Relaxed structures: BaRh3B2

Biaxial strain was applied to BaRh3B2 in the (0001) plane. Positive strain is tensile. Indices refer to the conventional cell of the ordered crystal (P6/mmm). The atoms and the rest of the lattice relaxed, so that the only stress is the imposed one.

BaRh3B2 (P6/mmm), relaxed in optB88-vdW (VASP):
{"group": "P6/mmm", "cell": {"a": 5.771, "c": 2.981}, "sites": [["B", "2c", "1/3", "2/3", 0], ["Ba", "1a", 0, 0, 0], ["Rh", "3g", 0, 0.5, 0.5]]}

BaRh3B2 (P6/mmm), relaxed in mBEEF (VASP):
{"group": "P6/mmm", "cell": {"a": 5.724, "c": 2.936}, "sites": [["B", "2c", "1/3", "2/3", 0], ["Ba", "1a", 0, 0, 0], ["Rh", "3g", 0, 0.5, 0.5]]}

BaRh3B2 (P6/mmm), -2% biaxial strain in the (0001) plane, relaxed in r2SCAN (our DFT code):
{"group": "P6/mmm", "cell": {"a": 5.627, "c": 2.994}, "sites": [["B", "2c", "1/3", "2/3", 0], ["Ba", "1a", 0, 0, 0], ["Rh", "3g", 0, 0.5, 0.5]]}

BaRh3B2 (P6/mmm), -2% biaxial strain in the (0001) plane, relaxed in PBEsol (our DFT code):
{"group": "P6/mmm", "cell": {"a": 5.584, "c": 2.974}, "sites": [["B", "2c", "1/3", "2/3", 0], ["Ba", "1a", 0, 0, 0], ["Rh", "3g", 0, 0.5, 0.5]]}

BaRh3B2 (P6/mmm), -2% biaxial strain in the (0001) plane, relaxed in optB88-vdW (VASP):
{"group": "P6/mmm", "cell": {"a": 5.655, "c": 3.03}, "sites": [["B", "2c", "1/3", "2/3", 0], ["Ba", "1a", 0, 0, 0], ["Rh", "3g", 0, 0.5, 0.5]]}

BaRh3B2 (P6/mmm), -2% biaxial strain in the (0001) plane, relaxed in mBEEF (VASP):
{"group": "P6/mmm", "cell": {"a": 5.609, "c": 2.966}, "sites": [["B", "2c", "1/3", "2/3", 0], ["Ba", "1a", 0, 0, 0], ["Rh", "3g", 0, 0.5, 0.5]]}

BaRh3B2 (P6/mmm), -2% biaxial strain in the (0001) plane, relaxed in r2SCAN+SOC (our DFT code):
{"group": "P6/mmm", "cell": {"a": 5.627, "c": 2.996}, "sites": [["B", "2c", "1/3", "2/3", 0], ["Ba", "1a", 0, 0, 0], ["Rh", "3g", 0, 0.5, 0.5]]}

BaRh3B2 (P6/mmm), -2% biaxial strain in the (0001) plane, relaxed in HSE06 (our DFT code):
{"group": "P6/mmm", "cell": {"a": 5.602, "c": 2.965}, "sites": [["B", "2c", "1/3", "2/3", 0], ["Ba", "1a", 0, 0, 0], ["Rh", "3g", 0, 0.5, 0.5]]}

BaRh3B2 (P6/mmm), -1% biaxial strain in the (0001) plane, relaxed in r2SCAN (our DFT code):
{"group": "P6/mmm", "cell": {"a": 5.685, "c": 2.974}, "sites": [["B", "2c", "1/3", "2/3", 0], ["Ba", "1a", 0, 0, 0], ["Rh", "3g", 0, 0.5, 0.5]]}

BaRh3B2 (P6/mmm), -1% biaxial strain in the (0001) plane, relaxed in PBEsol (our DFT code):
{"group": "P6/mmm", "cell": {"a": 5.641, "c": 2.952}, "sites": [["B", "2c", "1/3", "2/3", 0], ["Ba", "1a", 0, 0, 0], ["Rh", "3g", 0, 0.5, 0.5]]}

BaRh3B2 (P6/mmm), -1% biaxial strain in the (0001) plane, relaxed in optB88-vdW (VASP):
{"group": "P6/mmm", "cell": {"a": 5.713, "c": 2.998}, "sites": [["B", "2c", "1/3", "2/3", 0], ["Ba", "1a", 0, 0, 0], ["Rh", "3g", 0, 0.5, 0.5]]}

BaRh3B2 (P6/mmm), -1% biaxial strain in the (0001) plane, relaxed in mBEEF (VASP):
{"group": "P6/mmm", "cell": {"a": 5.666, "c": 2.951}, "sites": [["B", "2c", "1/3", "2/3", 0], ["Ba", "1a", 0, 0, 0], ["Rh", "3g", 0, 0.5, 0.5]]}

BaRh3B2 (P6/mmm), -1% biaxial strain in the (0001) plane, relaxed in r2SCAN+SOC (our DFT code):
{"group": "P6/mmm", "cell": {"a": 5.685, "c": 2.975}, "sites": [["B", "2c", "1/3", "2/3", 0], ["Ba", "1a", 0, 0, 0], ["Rh", "3g", 0, 0.5, 0.5]]}

BaRh3B2 (P6/mmm), -1% biaxial strain in the (0001) plane, relaxed in HSE06 (our DFT code):
{"group": "P6/mmm", "cell": {"a": 5.659, "c": 2.95}, "sites": [["B", "2c", "1/3", "2/3", 0], ["Ba", "1a", 0, 0, 0], ["Rh", "3g", 0, 0.5, 0.5]]}

BaRh3B2 (P6/mmm), +1% biaxial strain in the (0001) plane, relaxed in r2SCAN (our DFT code):
{"group": "P6/mmm", "cell": {"a": 5.8, "c": 2.944}, "sites": [["B", "2c", "1/3", "2/3", 0], ["Ba", "1a", 0, 0, 0], ["Rh", "3g", 0, 0.5, 0.5]]}

BaRh3B2 (P6/mmm), +1% biaxial strain in the (0001) plane, relaxed in PBEsol (our DFT code):
{"group": "P6/mmm", "cell": {"a": 5.755, "c": 2.918}, "sites": [["B", "2c", "1/3", "2/3", 0], ["Ba", "1a", 0, 0, 0], ["Rh", "3g", 0, 0.5, 0.5]]}

BaRh3B2 (P6/mmm), +1% biaxial strain in the (0001) plane, relaxed in optB88-vdW (VASP):
{"group": "P6/mmm", "cell": {"a": 5.828, "c": 2.966}, "sites": [["B", "2c", "1/3", "2/3", 0], ["Ba", "1a", 0, 0, 0], ["Rh", "3g", 0, 0.5, 0.5]]}

BaRh3B2 (P6/mmm), +1% biaxial strain in the (0001) plane, relaxed in mBEEF (VASP):
{"group": "P6/mmm", "cell": {"a": 5.78, "c": 2.923}, "sites": [["B", "2c", "1/3", "2/3", 0], ["Ba", "1a", 0, 0, 0], ["Rh", "3g", 0, 0.5, 0.5]]}

BaRh3B2 (P6/mmm), +1% biaxial strain in the (0001) plane, relaxed in r2SCAN+SOC (our DFT code):
{"group": "P6/mmm", "cell": {"a": 5.799, "c": 2.944}, "sites": [["B", "2c", "1/3", "2/3", 0], ["Ba", "1a", 0, 0, 0], ["Rh", "3g", 0, 0.5, 0.5]]}

BaRh3B2 (P6/mmm), +1% biaxial strain in the (0001) plane, relaxed in HSE06 (our DFT code):
{"group": "P6/mmm", "cell": {"a": 5.774, "c": 2.924}, "sites": [["B", "2c", "1/3", "2/3", 0], ["Ba", "1a", 0, 0, 0], ["Rh", "3g", 0, 0.5, 0.5]]}

BaRh3B2 (P6/mmm), +2% biaxial strain in the (0001) plane, relaxed in r2SCAN (our DFT code):
{"group": "P6/mmm", "cell": {"a": 5.857, "c": 2.931}, "sites": [["B", "2c", "1/3", "2/3", 0], ["Ba", "1a", 0, 0, 0], ["Rh", "3g", 0, 0.5, 0.5]]}

BaRh3B2 (P6/mmm), +2% biaxial strain in the (0001) plane, relaxed in PBEsol (our DFT code):
{"group": "P6/mmm", "cell": {"a": 5.812, "c": 2.904}, "sites": [["B", "2c", "1/3", "2/3", 0], ["Ba", "1a", 0, 0, 0], ["Rh", "3g", 0, 0.5, 0.5]]}

BaRh3B2 (P6/mmm), +2% biaxial strain in the (0001) plane, relaxed in optB88-vdW (VASP):
{"group": "P6/mmm", "cell": {"a": 5.886, "c": 2.952}, "sites": [["B", "2c", "1/3", "2/3", 0], ["Ba", "1a", 0, 0, 0], ["Rh", "3g", 0, 0.5, 0.5]]}

BaRh3B2 (P6/mmm), +2% biaxial strain in the (0001) plane, relaxed in mBEEF (VASP):
{"group": "P6/mmm", "cell": {"a": 5.837, "c": 2.911}, "sites": [["B", "2c", "1/3", "2/3", 0], ["Ba", "1a", 0, 0, 0], ["Rh", "3g", 0, 0.5, 0.5]]}

BaRh3B2 (P6/mmm), +2% biaxial strain in the (0001) plane, relaxed in r2SCAN+SOC (our DFT code):
{"group": "P6/mmm", "cell": {"a": 5.857, "c": 2.931}, "sites": [["B", "2c", "1/3", "2/3", 0], ["Ba", "1a", 0, 0, 0], ["Rh", "3g", 0, 0.5, 0.5]]}

BaRh3B2 (P6/mmm), +2% biaxial strain in the (0001) plane, relaxed in HSE06 (our DFT code):
{"group": "P6/mmm", "cell": {"a": 5.831, "c": 2.914}, "sites": [["B", "2c", "1/3", "2/3", 0], ["Ba", "1a", 0, 0, 0], ["Rh", "3g", 0, 0.5, 0.5]]}

BaRh3B2 (P6/mmm), +2% biaxial strain in the (0001) plane, other dimensions held, relaxed in r2SCAN (our DFT code):
{"group": "P6/mmm", "cell": {"a": 5.857, "c": 2.958}, "sites": [["B", "2c", "1/3", "2/3", 0], ["Ba", "1a", 0, 0, 0], ["Rh", "3g", 0, 0.5, 0.5]]}

BaRh3B2 (P6/mmm), +2% biaxial strain in the (0001) plane, other dimensions held, relaxed in PBEsol (our DFT code):
{"group": "P6/mmm", "cell": {"a": 5.812, "c": 2.934}, "sites": [["B", "2c", "1/3", "2/3", 0], ["Ba", "1a", 0, 0, 0], ["Rh", "3g", 0, 0.5, 0.5]]}

BaRh3B2 (P6/mmm), +2% biaxial strain in the (0001) plane, other dimensions held, relaxed in optB88-vdW (VASP):
{"group": "P6/mmm", "cell": {"a": 5.886, "c": 2.981}, "sites": [["B", "2c", "1/3", "2/3", 0], ["Ba", "1a", 0, 0, 0], ["Rh", "3g", 0, 0.5, 0.5]]}

BaRh3B2 (P6/mmm), +2% biaxial strain in the (0001) plane, other dimensions held, relaxed in mBEEF (VASP):
{"group": "P6/mmm", "cell": {"a": 5.837, "c": 2.936}, "sites": [["B", "2c", "1/3", "2/3", 0], ["Ba", "1a", 0, 0, 0], ["Rh", "3g", 0, 0.5, 0.5]]}

BaRh3B2 (P6/mmm), +2% biaxial strain in the (0001) plane, other dimensions held, relaxed in r2SCAN+SOC (our DFT code):
{"group": "P6/mmm", "cell": {"a": 5.857, "c": 2.959}, "sites": [["B", "2c", "1/3", "2/3", 0], ["Ba", "1a", 0, 0, 0], ["Rh", "3g", 0, 0.5, 0.5]]}

BaRh3B2 (P6/mmm), +2% biaxial strain in the (0001) plane, other dimensions held, relaxed in HSE06 (our DFT code):
{"group": "P6/mmm", "cell": {"a": 5.831, "c": 2.936}, "sites": [["B", "2c", "1/3", "2/3", 0], ["Ba", "1a", 0, 0, 0], ["Rh", "3g", 0, 0.5, 0.5]]}
